Relaxed surfaces of SiC (Pnnm)

Miller indices refer to the conventional cell with roughly a = 5.1 Å, b = 15.9 Å, c = 3.1 Å. A slab's termination, or an adsorbate's site, needn't be the most stable one. Unless it was free, the lattice is the bulk crystal's, which may come from another functional.

A (021) slab (48 C and 48 Si atoms), relaxed in r2SCAN with the first 36 atoms held:
96
Lattice="5.0924 0 0 0 17.1567 0 0 0 25.3932" pbc="T T F"
Si 0.896 6.925 10.709
C 4.095 6.931 10.711
C 1.549 11.624 10.866
Si 3.442 11.63 10.869
Si 1.648 3.835 11.17
C 3.556 3.835 11.17
C 1.537 8.588 11.348
Si 3.447 8.592 11.35
Si 1.646 0.832 11.664
C 3.556 0.837 11.666
C 1.536 5.589 11.844
Si 3.445 5.589 11.844
Si 1.65 14.951 12.146
C 3.544 14.958 12.148
C 0.997 2.493 12.303
Si 4.196 2.499 12.305
Si 0.898 11.861 12.607
C 4.082 11.861 12.607
C 1.009 16.614 12.785
Si 4.192 16.618 12.787
Si 0.9 8.858 13.101
C 4.083 8.863 13.103
C 1.01 13.615 13.281
Si 4.194 13.615 13.281
Si 0.896 5.82 13.582
C 4.095 5.827 13.585
C 1.549 10.519 13.74
Si 3.442 10.525 13.742
Si 1.648 2.73 14.043
C 3.556 2.731 14.043
C 1.537 7.483 14.221
Si 3.447 7.488 14.223
Si 1.646 16.884 14.538
C 3.556 16.889 14.54
C 1.536 4.484 14.718
Si 3.445 4.485 14.718
C 4.085 14.084 6.842
Si 0.784 14.142 7.053
C 4.125 11.104 7.456
C 1.001 15.864 7.536
Si 0.755 11.12 7.595
Si 4.293 15.671 7.665
C 4.125 8.075 7.906
C 1.569 12.738 7.948
Si 3.457 12.742 7.9
Si 0.748 8.099 8.072
C 3.537 4.958 8.376
C 1.572 9.703 8.433
Si 3.474 9.697 8.405
Si 1.799 4.96 8.517
C 3.506 1.949 8.886
C 1.552 6.729 8.943
Si 3.486 6.709 8.905
Si 1.778 1.956 9.041
Si 1.648 16.079 9.22
C 3.53 16.08 9.281
C 0.961 3.577 9.382
Si 4.166 3.586 9.359
C 4.062 12.98 9.728
Si 0.875 12.981 9.751
C 0.981 0.552 9.903
Si 4.176 0.587 9.885
C 4.065 9.972 10.238
Si 0.873 9.969 10.252
C 1.013 14.739 10.406
Si 4.193 14.716 10.417
C 3.555 13.837 15.023
Si 1.658 13.852 15.014
C 1.013 1.39 15.177
Si 4.221 1.388 15.158
Si 0.932 10.731 15.512
C 4.121 10.751 15.483
Si 4.218 15.498 15.648
C 1.033 15.502 15.666
C 4.142 7.769 16.033
Si 0.953 7.771 16.052
C 1.007 12.484 16.154
Si 4.199 12.484 16.194
Si 3.323 9.385 16.363
Si 0.937 4.73 16.527
C 4.145 4.739 16.499
C 1.603 9.402 16.54
C 3.558 1.589 16.931
Si 3.324 6.35 16.861
Si 1.624 1.608 16.982
C 1.602 6.362 17.001
Si 3.309 3.355 17.362
C 1.571 3.359 17.509
Si 1.63 15.787 17.511
C 3.534 15.777 17.488
Si 1.762 12.978 17.746
Si 4.355 0.226 17.821
C 3.492 12.767 17.866
C 0.979 0.252 17.995
Si 4.311 14.292 18.283
C 0.947 14.373 18.492

A (010) slab (24 C and 24 Si atoms), relaxed in r2SCAN with the first 28 atoms held:
48
Lattice="3.0783 0 0 0 5.0924 0 0 0 43.8694" pbc="T T F"
Si 0 0.898 12.988
C 0 4.082 12.988
C 0 1.01 14.867
Si 0 4.194 14.867
Si 1.539 1.65 15.707
C 1.539 3.544 15.714
C 1.539 1.009 17.488
Si 1.539 4.192 17.493
Si 0 1.646 18.369
C 0 3.556 18.375
C 0 0.997 20.149
Si 0 4.196 20.156
Si 1.539 1.648 20.995
C 1.539 3.556 20.995
C 1.539 1.536 22.874
Si 1.539 3.445 22.874
Si 0 0.896 23.714
C 0 4.095 23.721
C 0 1.537 25.495
Si 0 3.447 25.5
Si 1.539 0.9 26.376
C 1.539 4.083 26.382
C 1.539 1.549 28.156
Si 1.539 3.442 28.163
Si 0 0.898 29.002
C 0 4.082 29.002
C 0 1.01 30.881
Si 0 4.194 30.882
C 1.539 1.618 6.926
Si 1.539 3.34 7.071
Si 0 0.961 7.638
C 0 4.151 7.667
C 0 1.534 9.49
Si 0 3.433 9.503
Si 1.539 0.909 10.358
C 1.539 4.087 10.363
C 1.539 1.547 12.147
Si 1.539 3.438 12.153
Si 1.539 1.655 31.716
C 1.539 3.545 31.722
C 1.539 1.006 33.506
Si 1.539 4.183 33.511
Si 0 1.66 34.366
C 0 3.558 34.379
C 0 0.941 36.203
Si 0 4.132 36.232
Si 1.539 1.752 36.798
C 1.539 3.475 36.944
